Relaxed structures from a DFT study of a stack of WS2, MoS2 and WS2 (bottom to top) in AbA BaB AbA stacking; sites lettered from the bottom, anions in capitals, strained to a common lattice

They can include metastable forms, forms that only their symmetry keeps from distorting, and reference structures, such as a clean host or a free molecule. Many lattices were held, and may come from another functional.

A free-standing sheet (1 Mo, 6 S and 2 W atoms), relaxed in r2SCAN+rVV10:
9
Lattice="2.7476 -1.5863 0 2.7476 1.5863 0 0 0 30" pbc="T T F"
S 0 0 7.185
W 1.832 0 8.75
S 0 0 10.316
S 1.832 0 13.442
Mo 0 0 15
S 1.832 0 16.558
S 0 0 19.684
W 1.832 0 21.25
S 0 0 22.815

A free-standing sheet (1 Mo, 6 S and 2 W atoms), relaxed in rev-vdW-DF2:
9
Lattice="2.7435 -1.584 0 2.7435 1.584 0 0 0 30" pbc="T T F"
S 0 0 7.218
W 1.829 0 8.797
S 0 0 10.378
S 1.829 0 13.429
Mo 0 0 15
S 1.829 0 16.571
S 0 0 19.622
W 1.829 0 21.203
S 0 0 22.782

A free-standing sheet (1 Mo, 6 S and 2 W atoms), relaxed in optB86b-vdW:
9
Lattice="2.7419 -1.583 0 2.7419 1.583 0 0 0 30" pbc="T T F"
S 0 0 7.199
W 1.828 0 8.779
S 0 0 10.36
S 1.828 0 13.429
Mo 0 0 15
S 1.828 0 16.571
S 0 0 19.64
W 1.828 0 21.221
S 0 0 22.801

A free-standing sheet (1 Mo, 6 S and 2 W atoms), relaxed in LDA:
9
Lattice="2.7085 -1.5637 0 2.7085 1.5637 0 0 0 30" pbc="T T F"
S 0 0 7.371
W 1.806 0 8.937
S 0 0 10.505
S 1.806 0 13.443
Mo 0 0 15
S 1.806 0 16.557
S 0 0 19.495
W 1.806 0 21.063
S 0 0 22.629
